Relaxed surfaces of La6Ir2O (P21/c)

Miller indices refer to the conventional cell with roughly a = 6.6 Å, b = 7.4 Å, c = 12.0 Å, beta = 122.1°. A slab's termination, or an adsorbate's site, needn't be the most stable one. Unless it was free, the lattice is the bulk crystal's, which may come from another functional.

A (001) slab (8 Ir, 24 La and 4 O atoms), relaxed in RPBE:
36
Lattice="7.4588 0 0 0 13.4613 0 0 0 25.9804" pbc="T T F"
O 4.018 3.357 8.271
La 2.622 5.119 8.539
La 6.132 4.17 8.601
La 6.309 10.917 8.662
La 2.58 11.824 8.657
La 3.38 1.97 10.083
Ir 0.889 3.514 10.444
La 3.43 8.752 10.388
Ir 4.647 12.566 10.4
La 7.183 0.589 10.55
Ir 4.629 6.078 10.472
Ir 0.899 10.226 10.465
La 7.133 7.366 10.555
La 6.22 4.313 12.294
La 2.403 5.272 12.252
La 2.395 11.963 12.335
La 6.212 11.028 12.36
O 0 6.443 12.99
O 0 13.174 12.99
La 5.064 0.924 13.646
La 1.247 1.858 13.62
La 5.056 7.614 13.728
La 1.239 8.574 13.686
La 0.326 5.521 15.425
La 0.276 12.298 15.431
Ir 6.559 2.661 15.515
Ir 2.83 6.809 15.509
Ir 6.57 9.373 15.536
Ir 2.811 0.321 15.581
La 4.029 4.135 15.592
La 4.079 10.916 15.898
La 4.879 1.062 17.323
La 1.15 1.97 17.318
La 4.837 7.768 17.442
La 1.326 8.717 17.38
O 3.441 9.53 17.71

A (001) slab with H added as an adsorbate (1 H, 8 Ir, 24 La and 4 O atoms), relaxed in RPBE with the first 23 atoms held:
37
Lattice="7.4588 0 0 0 13.4613 0 0 0 25.9804" pbc="T T F"
O 4.018 3.357 7.021
La 2.622 5.119 7.289
La 6.132 4.17 7.351
La 6.309 10.917 7.412
La 2.58 11.824 7.407
La 3.38 1.97 8.833
La 3.43 8.752 9.138
Ir 4.647 12.566 9.15
Ir 0.889 3.514 9.194
Ir 4.629 6.078 9.222
Ir 0.899 10.226 9.215
La 7.183 0.589 9.3
La 7.133 7.366 9.305
La 6.22 4.313 11.044
La 2.403 5.272 11.002
La 6.212 11.028 11.11
La 2.395 11.963 11.085
O 0 6.443 11.74
O 0 13.174 11.74
La 5.064 0.924 12.396
La 1.247 1.858 12.37
La 1.239 8.574 12.436
La 5.056 7.614 12.478
Ir 6.564 2.712 14.234
Ir 2.856 6.817 14.222
La 0.277 12.318 14.2
Ir 2.815 0.345 14.339
La 4.011 4.143 14.317
La 0.297 5.608 14.298
Ir 6.624 9.449 14.257
La 4.089 10.93 14.664
La 4.892 1.103 16.065
La 1.154 1.996 16.052
La 5.006 7.836 16.166
La 1.381 8.597 16.167
O 3.48 9.531 16.433
H 7.272 6.715 16.511

A (001) slab with H added as an adsorbate (1 H, 8 Ir, 24 La and 4 O atoms), relaxed in RPBE with the first 23 atoms held:
37
Lattice="7.4588 0 0 0 13.4613 0 0 0 25.9804" pbc="T T F"
O 4.018 3.357 7.021
La 2.622 5.119 7.289
La 6.132 4.17 7.351
La 6.309 10.917 7.412
La 2.58 11.824 7.407
La 3.38 1.97 8.833
La 3.43 8.752 9.138
Ir 4.647 12.566 9.15
Ir 0.889 3.514 9.194
Ir 4.629 6.078 9.222
Ir 0.899 10.226 9.215
La 7.183 0.589 9.3
La 7.133 7.366 9.305
La 6.22 4.313 11.044
La 2.403 5.272 11.002
La 6.212 11.028 11.11
La 2.395 11.963 11.085
O 0 6.443 11.74
O 0 13.174 11.74
La 5.064 0.924 12.396
La 1.247 1.858 12.37
La 1.239 8.574 12.436
La 5.056 7.614 12.478
La 0.349 12.222 14.127
Ir 6.577 2.689 14.242
La 0.299 5.592 14.189
Ir 2.845 0.35 14.314
La 4.015 4.091 14.335
Ir 2.803 6.778 14.276
H 1.821 10.26 14.262
Ir 6.496 9.057 14.356
La 4.104 10.91 14.679
La 4.929 1.066 16.07
La 1.156 1.914 16.054
La 1.318 8.847 16.108
La 4.762 7.692 16.246
O 3.47 9.529 16.49

A (001) slab with H added as an adsorbate (1 H, 8 Ir, 24 La and 4 O atoms), relaxed in RPBE with the first 23 atoms held:
37
Lattice="7.4588 0 0 0 13.4613 0 0 0 25.9804" pbc="T T F"
O 4.018 3.357 7.021
La 2.622 5.119 7.289
La 6.132 4.17 7.351
La 6.309 10.917 7.412
La 2.58 11.824 7.407
La 3.38 1.97 8.833
La 3.43 8.752 9.138
Ir 4.647 12.566 9.15
Ir 0.889 3.514 9.194
Ir 4.629 6.078 9.222
Ir 0.899 10.226 9.215
La 7.183 0.589 9.3
La 7.133 7.366 9.305
La 6.22 4.313 11.044
La 2.403 5.272 11.002
La 6.212 11.028 11.11
La 2.395 11.963 11.085
O 0 6.443 11.74
O 0 13.174 11.74
La 5.064 0.924 12.396
La 1.247 1.858 12.37
La 1.239 8.574 12.436
La 5.056 7.614 12.478
Ir 6.587 2.687 14.211
La 0.314 5.565 14.165
Ir 2.829 6.808 14.229
La 0.236 12.315 14.19
La 4.023 4.089 14.312
Ir 6.565 9.35 14.303
Ir 2.808 0.403 14.596
La 4.067 10.877 14.636
H 2.315 12.57 15.613
La 4.938 1.104 16.126
La 1.149 2.125 16.11
La 1.307 8.763 16.13
La 4.81 7.726 16.197
O 3.448 9.503 16.467

A (001) slab with OH added as an adsorbate (1 H, 8 Ir, 24 La and 5 O atoms), relaxed in RPBE with the first 23 atoms held:
38
Lattice="7.4588 0 0 0 13.4613 0 0 0 25.9804" pbc="T T F"
O 4.018 3.357 7.021
La 2.622 5.119 7.289
La 6.132 4.17 7.351
La 6.309 10.917 7.412
La 2.58 11.824 7.407
La 3.38 1.97 8.833
La 3.43 8.752 9.138
Ir 4.647 12.566 9.15
Ir 0.889 3.514 9.194
Ir 4.629 6.078 9.222
Ir 0.899 10.226 9.215
La 7.183 0.589 9.3
La 7.133 7.366 9.305
La 6.22 4.313 11.044
La 2.403 5.272 11.002
La 6.212 11.028 11.11
La 2.395 11.963 11.085
O 0 6.443 11.74
O 0 13.174 11.74
La 5.064 0.924 12.396
La 1.247 1.858 12.37
La 1.239 8.574 12.436
La 5.056 7.614 12.478
Ir 6.569 2.735 14.223
Ir 2.858 6.818 14.211
Ir 6.627 9.467 14.241
La 0.272 12.316 14.202
Ir 2.819 0.369 14.338
La 4 4.142 14.329
La 0.295 5.603 14.286
La 4.087 10.965 14.647
La 4.908 1.124 16.065
La 1.16 1.975 16.053
La 5.02 7.878 16.166
La 1.397 8.597 16.187
O 3.475 9.563 16.422
O 7.252 6.711 16.702
H 7.404 6.026 17.377

A (001) slab with N added as an adsorbate (8 Ir, 24 La, 1 N and 4 O atoms), relaxed in RPBE with the first 23 atoms held:
37
Lattice="7.4588 0 0 0 13.4613 0 0 0 25.9804" pbc="T T F"
O 4.018 3.357 7.021
La 2.622 5.119 7.289
La 6.132 4.17 7.351
La 6.309 10.917 7.412
La 2.58 11.824 7.407
La 3.38 1.97 8.833
La 3.43 8.752 9.138
Ir 4.647 12.566 9.15
Ir 0.889 3.514 9.194
Ir 4.629 6.078 9.222
Ir 0.899 10.226 9.215
La 7.183 0.589 9.3
La 7.133 7.366 9.305
La 6.22 4.313 11.044
La 2.403 5.272 11.002
La 6.212 11.028 11.11
La 2.395 11.963 11.085
O 0 6.443 11.74
O 0 13.174 11.74
La 5.064 0.924 12.396
La 1.247 1.858 12.37
La 1.239 8.574 12.436
La 5.056 7.614 12.478
Ir 6.597 2.914 14.008
Ir 2.94 0.357 14.226
La 0.326 5.549 14.203
La 4.076 4.135 14.327
Ir 2.837 6.819 14.253
Ir 6.543 9.351 14.302
La 0.288 12.332 14.354
La 4.057 10.903 14.595
La 1.246 1.771 16.147
La 1.333 8.721 16.119
La 5.246 1.07 16.17
La 4.83 7.797 16.195
N 7.233 0.12 16.263
O 3.433 9.571 16.453

A (001) slab with N added as an adsorbate (8 Ir, 24 La, 1 N and 4 O atoms), relaxed in RPBE with the first 23 atoms held:
37
Lattice="7.4588 0 0 0 13.4613 0 0 0 25.9804" pbc="T T F"
O 4.018 3.357 7.021
La 2.622 5.119 7.289
La 6.132 4.17 7.351
La 6.309 10.917 7.412
La 2.58 11.824 7.407
La 3.38 1.97 8.833
La 3.43 8.752 9.138
Ir 4.647 12.566 9.15
Ir 0.889 3.514 9.194
Ir 4.629 6.078 9.222
Ir 0.899 10.226 9.215
La 7.183 0.589 9.3
La 7.133 7.366 9.305
La 6.22 4.313 11.044
La 2.403 5.272 11.002
La 6.212 11.028 11.11
La 2.395 11.963 11.085
O 0 6.443 11.74
O 0 13.174 11.74
La 5.064 0.924 12.396
La 1.247 1.858 12.37
La 1.239 8.574 12.436
La 5.056 7.614 12.478
Ir 6.614 2.965 14.091
La 0.304 5.668 14.203
Ir 2.862 6.789 14.208
La 0.282 12.27 14.213
La 4.017 4.06 14.333
Ir 2.791 0.847 14.402
Ir 6.626 9.108 14.361
La 4.171 10.952 14.634
N 5.581 12.847 14.57
La 5.117 0.979 16.03
La 1.154 2.192 16.04
La 4.851 7.728 16.219
La 1.394 8.742 16.183
O 3.509 9.536 16.46

A (001) slab (8 Ir, 24 La and 4 O atoms), relaxed in RPBE with the first 23 atoms held:
36
Lattice="7.4588 0 0 0 13.4613 0 0 0 25.9804" pbc="T T F"
O 4.018 3.357 7.021
La 2.622 5.119 7.289
La 6.132 4.17 7.351
La 6.309 10.917 7.412
La 2.58 11.824 7.407
La 3.38 1.97 8.833
La 3.43 8.752 9.138
Ir 4.647 12.566 9.15
Ir 0.889 3.514 9.194
Ir 4.629 6.078 9.222
Ir 0.899 10.226 9.215
La 7.183 0.589 9.3
La 7.133 7.366 9.305
La 6.22 4.313 11.044
La 2.403 5.272 11.002
La 6.212 11.028 11.11
La 2.395 11.963 11.085
O 0 6.443 11.74
O 0 13.174 11.74
La 5.064 0.924 12.396
La 1.247 1.858 12.37
La 1.239 8.574 12.436
La 5.056 7.614 12.478
La 0.325 5.533 14.181
La 0.268 12.3 14.18
Ir 2.817 0.32 14.323
Ir 6.569 2.657 14.275
La 4.026 4.122 14.338
Ir 2.83 6.801 14.254
Ir 6.567 9.36 14.296
La 4.069 10.91 14.641
La 4.881 1.046 16.076
La 1.151 1.957 16.07
La 1.321 8.73 16.132
La 4.828 7.76 16.199
O 3.442 9.528 16.463

A (001) slab with H added as an adsorbate (1 H, 8 Ir, 24 La and 4 O atoms), relaxed in r2SCAN with the first 23 atoms held:
37
Lattice="7.3181 0 0 0 13.4259 0 0 0 25.8038" pbc="T T F"
O 3.953 3.295 6.999
La 6.068 4.067 7.337
La 2.595 5.073 7.27
La 6.28 10.808 7.391
La 2.604 11.702 7.396
La 3.297 1.896 8.742
La 3.373 8.696 9.038
Ir 4.578 12.476 9.137
La 7.049 0.487 9.23
Ir 0.862 3.431 9.192
Ir 4.514 6.016 9.205
La 6.979 7.221 9.208
Ir 0.887 10.064 9.232
La 6.096 4.246 11.015
La 2.353 5.17 10.964
La 6.1 10.942 11.071
La 2.368 11.846 11.06
O 0 6.362 11.652
O 0 13.075 11.652
La 4.95 0.878 12.244
La 1.218 1.782 12.232
La 4.965 7.554 12.34
La 1.222 8.478 12.288
Ir 6.445 2.711 14.043
Ir 2.831 6.711 14.06
Ir 6.517 9.365 14.096
La 0.274 12.252 14.094
Ir 2.744 0.273 14.18
La 3.943 4.044 14.243
La 0.316 5.581 14.183
La 4.038 10.853 14.562
La 4.719 1.061 15.899
La 1.046 1.944 15.895
La 4.894 7.737 15.998
La 1.323 8.54 16.012
O 3.404 9.445 16.281
H 7.13 6.646 16.371

A (001) slab with H added as an adsorbate (1 H, 8 Ir, 24 La and 4 O atoms), relaxed in r2SCAN with the first 23 atoms held:
37
Lattice="7.3181 0 0 0 13.4259 0 0 0 25.8038" pbc="T T F"
O 3.953 3.295 6.999
La 6.068 4.067 7.337
La 2.595 5.073 7.27
La 6.28 10.808 7.391
La 2.604 11.702 7.396
La 3.297 1.896 8.742
La 3.373 8.696 9.038
Ir 4.578 12.476 9.137
La 7.049 0.487 9.23
Ir 0.862 3.431 9.192
Ir 4.514 6.016 9.205
La 6.979 7.221 9.208
Ir 0.887 10.064 9.232
La 6.096 4.246 11.015
La 2.353 5.17 10.964
La 6.1 10.942 11.071
La 2.368 11.846 11.06
O 0 6.362 11.652
O 0 13.075 11.652
La 4.95 0.878 12.244
La 1.218 1.782 12.232
La 4.965 7.554 12.34
La 1.222 8.478 12.288
Ir 6.428 2.653 14.032
Ir 2.775 0.189 14.149
La 0.328 5.479 14.081
Ir 2.807 6.686 14.09
Ir 6.451 9.276 14.123
La 0.299 12.21 14.063
La 3.938 4.005 14.371
La 3.995 10.783 14.52
La 4.749 0.977 15.92
La 1.136 1.903 15.897
La 4.717 7.647 16.028
La 1.24 8.622 15.974
O 3.343 9.413 16.292
H 3.34 2.851 16.438

A (001) slab with H added as an adsorbate (1 H, 8 Ir, 24 La and 4 O atoms), relaxed in r2SCAN with the first 23 atoms held:
37
Lattice="7.3181 0 0 0 13.4259 0 0 0 25.8038" pbc="T T F"
O 3.953 3.295 6.999
La 6.068 4.067 7.337
La 2.595 5.073 7.27
La 6.28 10.808 7.391
La 2.604 11.702 7.396
La 3.297 1.896 8.742
La 3.373 8.696 9.038
Ir 4.578 12.476 9.137
La 7.049 0.487 9.23
Ir 0.862 3.431 9.192
Ir 4.514 6.016 9.205
La 6.979 7.221 9.208
Ir 0.887 10.064 9.232
La 6.096 4.246 11.015
La 2.353 5.17 10.964
La 6.1 10.942 11.071
La 2.368 11.846 11.06
O 0 6.362 11.652
O 0 13.075 11.652
La 4.95 0.878 12.244
La 1.218 1.782 12.232
La 4.965 7.554 12.34
La 1.222 8.478 12.288
Ir 6.474 9.381 14.011
Ir 6.431 2.606 14.105
La 0.233 5.512 14.062
La 0.264 12.279 14.086
Ir 2.753 0.263 14.154
La 3.956 4.02 14.211
Ir 2.736 6.745 14.482
La 4.006 10.822 14.5
H 2.346 5.492 15.568
La 4.721 0.979 15.927
La 1.075 1.985 15.894
La 1.274 8.75 15.98
La 4.714 7.745 16.09
O 3.38 9.548 16.342

A (001) slab with CO added as an adsorbate (1 C, 8 Ir, 24 La and 5 O atoms), relaxed in r2SCAN with the first 23 atoms held:
38
Lattice="7.3181 0 0 0 13.4259 0 0 0 25.8038" pbc="T T F"
O 3.953 3.295 6.999
La 6.068 4.067 7.337
La 2.595 5.073 7.27
La 6.28 10.808 7.391
La 2.604 11.702 7.396
La 3.297 1.896 8.742
La 3.373 8.696 9.038
Ir 4.578 12.476 9.137
La 7.049 0.487 9.23
Ir 0.862 3.431 9.192
Ir 4.514 6.016 9.205
La 6.979 7.221 9.208
Ir 0.887 10.064 9.232
La 6.096 4.246 11.015
La 2.353 5.17 10.964
La 6.1 10.942 11.071
La 2.368 11.846 11.06
O 0 6.362 11.652
O 0 13.075 11.652
La 4.95 0.878 12.244
La 1.218 1.782 12.232
La 4.965 7.554 12.34
La 1.222 8.478 12.288
Ir 2.92 13.004 13.663
La 0.243 5.512 13.935
Ir 2.87 6.764 13.92
Ir 6.612 9.331 14.113
La 0.255 12.436 14.249
Ir 6.266 2.047 14.285
La 4.082 10.409 14.563
La 4.26 4.366 14.793
La 4.07 0.798 15.734
C 6.09 5.276 16.052
La 1.449 8.082 16.075
La 5.128 7.586 16.217
La 0.018 3.109 16.431
O 7.198 6.114 16.361
O 3.399 9.162 16.408

A (001) slab with CO added as an adsorbate (1 C, 8 Ir, 24 La and 5 O atoms), relaxed in r2SCAN with the first 23 atoms held:
38
Lattice="7.3181 0 0 0 13.4259 0 0 0 25.8038" pbc="T T F"
O 3.953 3.295 6.999
La 6.068 4.067 7.337
La 2.595 5.073 7.27
La 6.28 10.808 7.391
La 2.604 11.702 7.396
La 3.297 1.896 8.742
La 3.373 8.696 9.038
Ir 4.578 12.476 9.137
La 7.049 0.487 9.23
Ir 0.862 3.431 9.192
Ir 4.514 6.016 9.205
La 6.979 7.221 9.208
Ir 0.887 10.064 9.232
La 6.096 4.246 11.015
La 2.353 5.17 10.964
La 6.1 10.942 11.071
La 2.368 11.846 11.06
O 0 6.362 11.652
O 0 13.075 11.652
La 4.95 0.878 12.244
La 1.218 1.782 12.232
La 4.965 7.554 12.34
La 1.222 8.478 12.288
Ir 6.472 2.819 13.862
Ir 2.894 0.221 13.991
La 3.947 4.013 14.147
La 0.321 5.491 14.135
Ir 2.8 6.667 14.073
Ir 6.468 9.197 14.086
La 0.332 12.23 14.15
La 4.291 11.014 15.015
La 5.021 1.198 15.977
La 4.73 7.547 15.991
La 1.287 8.651 15.966
O 5.936 12.39 16.044
La 1.126 1.559 16.061
C 7 13.253 16.32
O 3.411 9.331 16.382

A (001) slab (8 Ir, 24 La and 4 O atoms), relaxed in r2SCAN with the first 23 atoms held:
36
Lattice="7.3181 0 0 0 13.4259 0 0 0 25.8038" pbc="T T F"
O 3.953 3.295 6.999
La 6.068 4.067 7.337
La 2.595 5.073 7.27
La 6.28 10.808 7.391
La 2.604 11.702 7.396
La 3.297 1.896 8.742
La 3.373 8.696 9.038
Ir 4.578 12.476 9.137
La 7.049 0.487 9.23
Ir 0.862 3.431 9.192
Ir 4.514 6.016 9.205
La 6.979 7.221 9.208
Ir 0.887 10.064 9.232
La 6.096 4.246 11.015
La 2.353 5.17 10.964
La 6.1 10.942 11.071
La 2.368 11.846 11.06
O 0 6.362 11.652
O 0 13.075 11.652
La 4.95 0.878 12.244
La 1.218 1.782 12.232
La 4.965 7.554 12.34
La 1.222 8.478 12.288
Ir 6.437 2.645 14.073
La 0.342 5.5 14.09
Ir 2.797 6.708 14.095
Ir 6.454 9.279 14.124
La 0.26 12.233 14.076
Ir 2.74 0.233 14.165
La 3.958 4.029 14.265
La 4.012 10.81 14.557
La 4.714 1.005 15.902
La 1.043 1.902 15.91
La 4.701 7.639 16.04
La 1.232 8.661 15.977
O 3.35 9.423 16.309

A (001) slab with H added as an adsorbate (1 H, 8 Ir, 24 La and 4 O atoms), relaxed in RPBE with the first 19 atoms held:
37
Lattice="7.4588 0 0 0 13.4613 0 0 0 25.9804" pbc="T T F"
O 4.018 3.357 7.021
La 2.622 5.119 7.289
La 6.132 4.17 7.351
La 6.309 10.917 7.412
La 2.58 11.824 7.407
La 3.38 1.97 8.833
La 3.43 8.752 9.138
Ir 4.647 12.566 9.15
Ir 0.889 3.514 9.194
Ir 4.629 6.078 9.222
Ir 0.899 10.226 9.215
La 7.183 0.589 9.3
La 7.133 7.366 9.305
La 6.22 4.313 11.044
La 2.403 5.272 11.002
La 6.212 11.028 11.11
La 2.395 11.963 11.085
O 0 6.443 11.74
O 0 13.174 11.74
La 1.246 1.844 12.347
La 5.057 0.928 12.394
La 1.27 8.566 12.41
La 5.096 7.615 12.451
Ir 6.567 2.718 14.216
Ir 2.875 6.816 14.192
Ir 6.646 9.454 14.232
La 0.282 12.316 14.205
Ir 2.814 0.351 14.332
La 4.017 4.145 14.317
La 0.308 5.613 14.29
La 4.095 10.934 14.643
La 1.152 2.007 16.036
La 4.889 1.102 16.057
La 5.025 7.843 16.139
La 1.4 8.598 16.145
O 3.495 9.535 16.409
H 7.285 6.717 16.491

A (001) slab with H added as an adsorbate (1 H, 8 Ir, 24 La and 4 O atoms), relaxed in RPBE with the first 19 atoms held:
37
Lattice="7.4588 0 0 0 13.4613 0 0 0 25.9804" pbc="T T F"
O 4.018 3.357 7.021
La 2.622 5.119 7.289
La 6.132 4.17 7.351
La 6.309 10.917 7.412
La 2.58 11.824 7.407
La 3.38 1.97 8.833
La 3.43 8.752 9.138
Ir 4.647 12.566 9.15
Ir 0.889 3.514 9.194
Ir 4.629 6.078 9.222
Ir 0.899 10.226 9.215
La 7.183 0.589 9.3
La 7.133 7.366 9.305
La 6.22 4.313 11.044
La 2.403 5.272 11.002
La 6.212 11.028 11.11
La 2.395 11.963 11.085
O 0 6.443 11.74
O 0 13.174 11.74
La 5.057 0.901 12.39
La 1.253 1.851 12.37
La 5.068 7.606 12.501
La 1.22 8.556 12.494
La 0.312 5.521 14.156
Ir 2.861 6.747 14.191
La 0.248 12.302 14.158
Ir 2.808 0.283 14.345
Ir 6.573 2.597 14.276
La 4.043 4.071 14.333
Ir 6.623 9.209 14.617
La 4.019 10.852 14.698
H 6.396 10.642 15.555
La 4.878 0.977 16.066
La 1.158 1.978 16.073
La 4.853 7.684 16.261
La 1.362 8.531 16.268
O 3.421 9.463 16.502

A (001) slab with CH3 added as an adsorbate (1 C, 3 H, 8 Ir, 24 La and 4 O atoms), relaxed in RPBE with the first 19 atoms held:
40
Lattice="7.4588 0 0 0 13.4613 0 0 0 25.9804" pbc="T T F"
O 4.018 3.357 7.021
La 2.622 5.119 7.289
La 6.132 4.17 7.351
La 6.309 10.917 7.412
La 2.58 11.824 7.407
La 3.38 1.97 8.833
La 3.43 8.752 9.138
Ir 4.647 12.566 9.15
Ir 0.889 3.514 9.194
Ir 4.629 6.078 9.222
Ir 0.899 10.226 9.215
La 7.183 0.589 9.3
La 7.133 7.366 9.305
La 6.22 4.313 11.044
La 2.403 5.272 11.002
La 6.212 11.028 11.11
La 2.395 11.963 11.085
O 0 6.443 11.74
O 0 13.174 11.74
La 1.244 1.849 12.343
La 5.059 0.93 12.386
La 1.265 8.573 12.41
La 5.09 7.609 12.459
Ir 6.566 2.73 14.21
Ir 2.864 6.819 14.206
Ir 6.647 9.443 14.235
La 0.274 12.317 14.198
Ir 2.813 0.354 14.323
La 4.011 4.148 14.302
La 0.311 5.62 14.272
La 4.092 10.953 14.625
La 4.892 1.109 16.047
La 1.147 1.99 16.029
La 5.043 7.882 16.154
La 1.404 8.6 16.16
O 3.493 9.562 16.397
H 6.596 5.599 17.176
C 7.323 6.442 17.185
H 0.84 5.943 17.374
H 7.11 6.982 18.138

A (001) slab with CO added as an adsorbate (1 C, 8 Ir, 24 La and 5 O atoms), relaxed in RPBE with the first 19 atoms held:
38
Lattice="7.4588 0 0 0 13.4613 0 0 0 25.9804" pbc="T T F"
O 4.018 3.357 7.021
La 2.622 5.119 7.289
La 6.132 4.17 7.351
La 6.309 10.917 7.412
La 2.58 11.824 7.407
La 3.38 1.97 8.833
La 3.43 8.752 9.138
Ir 4.647 12.566 9.15
Ir 0.889 3.514 9.194
Ir 4.629 6.078 9.222
Ir 0.899 10.226 9.215
La 7.183 0.589 9.3
La 7.133 7.366 9.305
La 6.22 4.313 11.044
La 2.403 5.272 11.002
La 6.212 11.028 11.11
La 2.395 11.963 11.085
O 0 6.443 11.74
O 0 13.174 11.74
La 5.107 0.872 12.335
La 5.184 7.61 12.435
La 1.314 8.626 12.457
La 1.25 1.799 12.714
Ir 2.971 13.037 13.776
La 0.308 5.568 14.043
Ir 2.971 6.834 14.009
Ir 6.78 9.342 14.347
La 0.244 12.356 14.446
Ir 6.378 1.942 14.555
La 4.149 10.458 14.674
La 4.404 4.411 14.892
La 4.158 0.749 15.918
C 6.247 5.302 16.165
La 1.583 8.074 16.245
La 5.307 7.645 16.372
O 7.388 6.09 16.528
O 3.53 9.2 16.562
La 7.431 3.169 16.682

A (001) slab with O added as an adsorbate (8 Ir, 24 La and 5 O atoms), relaxed in RPBE with the first 19 atoms held:
37
Lattice="7.4588 0 0 0 13.4613 0 0 0 25.9804" pbc="T T F"
O 4.018 3.357 7.021
La 2.622 5.119 7.289
La 6.132 4.17 7.351
La 6.309 10.917 7.412
La 2.58 11.824 7.407
La 3.38 1.97 8.833
La 3.43 8.752 9.138
Ir 4.647 12.566 9.15
Ir 0.889 3.514 9.194
Ir 4.629 6.078 9.222
Ir 0.899 10.226 9.215
La 7.183 0.589 9.3
La 7.133 7.366 9.305
La 6.22 4.313 11.044
La 2.403 5.272 11.002
La 6.212 11.028 11.11
La 2.395 11.963 11.085
O 0 6.443 11.74
O 0 13.174 11.74
La 1.252 1.826 12.348
La 5.063 0.93 12.392
La 5.146 7.616 12.441
La 1.309 8.543 12.388
Ir 6.68 9.61 14.049
Ir 2.939 6.782 14.11
Ir 6.57 2.685 14.235
La 0.299 12.312 14.225
Ir 2.841 0.338 14.317
La 4.022 4.113 14.323
La 0.327 5.604 14.414
La 4.135 10.894 14.686
La 1.159 1.962 16.04
La 4.908 1.078 16.067
La 5.151 7.776 16.177
La 1.417 8.548 16.156
O 7.312 6.875 16.344
O 3.592 9.473 16.423

A (001) slab with O added as an adsorbate (8 Ir, 24 La and 5 O atoms), relaxed in RPBE with the first 19 atoms held:
37
Lattice="7.4588 0 0 0 13.4613 0 0 0 25.9804" pbc="T T F"
O 4.018 3.357 7.021
La 2.622 5.119 7.289
La 6.132 4.17 7.351
La 6.309 10.917 7.412
La 2.58 11.824 7.407
La 3.38 1.97 8.833
La 3.43 8.752 9.138
Ir 4.647 12.566 9.15
Ir 0.889 3.514 9.194
Ir 4.629 6.078 9.222
Ir 0.899 10.226 9.215
La 7.183 0.589 9.3
La 7.133 7.366 9.305
La 6.22 4.313 11.044
La 2.403 5.272 11.002
La 6.212 11.028 11.11
La 2.395 11.963 11.085
O 0 6.443 11.74
O 0 13.174 11.74
La 5.096 0.875 12.388
La 1.283 1.863 12.396
La 1.325 8.476 12.506
La 5.255 7.588 12.557
Ir 3.03 6.264 13.715
Ir 6.632 9.753 13.937
La 0.284 12.407 14.155
Ir 2.963 0.311 14.323
La 4.159 3.727 14.338
Ir 6.722 2.45 14.406
La 0.412 5.598 14.662
La 3.961 10.763 14.799
La 5.038 0.857 16.195
La 1.316 1.813 16.185
O 2.667 9.406 16.24
La 3.323 7.21 16.324
O 1.029 7.01 16.497
La 0.393 9.157 16.501

A (001) slab with O2H added as an adsorbate (1 H, 8 Ir, 24 La and 6 O atoms), relaxed in RPBE with the first 19 atoms held:
39
Lattice="7.4588 0 0 0 13.4613 0 0 0 25.9804" pbc="T T F"
O 4.018 3.357 7.021
La 2.622 5.119 7.289
La 6.132 4.17 7.351
La 6.309 10.917 7.412
La 2.58 11.824 7.407
La 3.38 1.97 8.833
La 3.43 8.752 9.138
Ir 4.647 12.566 9.15
Ir 0.889 3.514 9.194
Ir 4.629 6.078 9.222
Ir 0.899 10.226 9.215
La 7.183 0.589 9.3
La 7.133 7.366 9.305
La 6.22 4.313 11.044
La 2.403 5.272 11.002
La 6.212 11.028 11.11
La 2.395 11.963 11.085
O 0 6.443 11.74
O 0 13.174 11.74
La 5.129 0.931 12.403
La 1.286 1.869 12.381
La 1.255 8.564 12.413
La 5.079 7.627 12.473
Ir 2.915 0.104 14.126
Ir 6.669 2.725 14.189
La 0.357 5.505 14.167
La 0.334 12.32 14.25
Ir 2.858 6.859 14.267
Ir 6.606 9.455 14.26
La 4.105 4.189 14.598
La 4.063 10.882 14.55
La 5.098 1.157 16.112
La 1.467 1.813 16.147
La 1.388 8.671 16.111
La 4.921 7.88 16.188
O 3.515 2.804 16.397
O 3.451 9.577 16.468
O 7.316 13.383 16.656
H 7.417 12.701 17.341

A (001) slab with O2H added as an adsorbate (1 H, 8 Ir, 24 La and 6 O atoms), relaxed in RPBE with the first 19 atoms held:
39
Lattice="7.4588 0 0 0 13.4613 0 0 0 25.9804" pbc="T T F"
O 4.018 3.357 7.021
La 2.622 5.119 7.289
La 6.132 4.17 7.351
La 6.309 10.917 7.412
La 2.58 11.824 7.407
La 3.38 1.97 8.833
La 3.43 8.752 9.138
Ir 4.647 12.566 9.15
Ir 0.889 3.514 9.194
Ir 4.629 6.078 9.222
Ir 0.899 10.226 9.215
La 7.183 0.589 9.3
La 7.133 7.366 9.305
La 6.22 4.313 11.044
La 2.403 5.272 11.002
La 6.212 11.028 11.11
La 2.395 11.963 11.085
O 0 6.443 11.74
O 0 13.174 11.74
La 5.122 0.886 12.388
La 1.299 1.848 12.409
La 5.255 7.536 12.591
La 1.302 8.414 12.59
Ir 3.046 6.251 13.738
Ir 6.538 9.772 13.896
La 0.266 12.34 14.159
Ir 2.993 0.263 14.267
Ir 6.751 2.44 14.427
La 4.18 3.758 14.359
La 0.555 5.473 14.841
La 3.873 10.821 14.821
La 5.106 0.897 16.193
La 1.384 1.676 16.169
O 2.53 9.494 16.203
La 3.409 7.43 16.455
O 1.095 6.935 16.576
La 0.126 8.968 16.552
O 5.572 7.957 17.615
H 5.825 7.375 18.351

A (001) slab with O2H added as an adsorbate (1 H, 8 Ir, 24 La and 6 O atoms), relaxed in RPBE with the first 19 atoms held:
39
Lattice="7.4588 0 0 0 13.4613 0 0 0 25.9804" pbc="T T F"
O 4.018 3.357 7.021
La 2.622 5.119 7.289
La 6.132 4.17 7.351
La 6.309 10.917 7.412
La 2.58 11.824 7.407
La 3.38 1.97 8.833
La 3.43 8.752 9.138
Ir 4.647 12.566 9.15
Ir 0.889 3.514 9.194
Ir 4.629 6.078 9.222
Ir 0.899 10.226 9.215
La 7.183 0.589 9.3
La 7.133 7.366 9.305
La 6.22 4.313 11.044
La 2.403 5.272 11.002
La 6.212 11.028 11.11
La 2.395 11.963 11.085
O 0 6.443 11.74
O 0 13.174 11.74
La 1.295 1.891 12.397
La 5.089 0.859 12.451
La 5.251 7.457 12.632
La 1.385 8.537 13.037
Ir 6.343 9.986 13.692
Ir 2.953 6.218 13.848
La 0.366 5.222 14.147
La 0.326 12.421 14.171
Ir 2.962 0.448 14.444
Ir 6.725 2.24 14.481
La 4.198 3.806 14.472
La 3.875 10.809 14.997
O 1.986 9.335 15.355
La 5.052 0.84 16.316
La 1.351 1.854 16.293
La 6.937 9.108 16.368
La 3.044 7.657 16.512
O 4.687 9.221 16.675
O 0.956 7.75 17.78
H 0.636 7.055 18.377
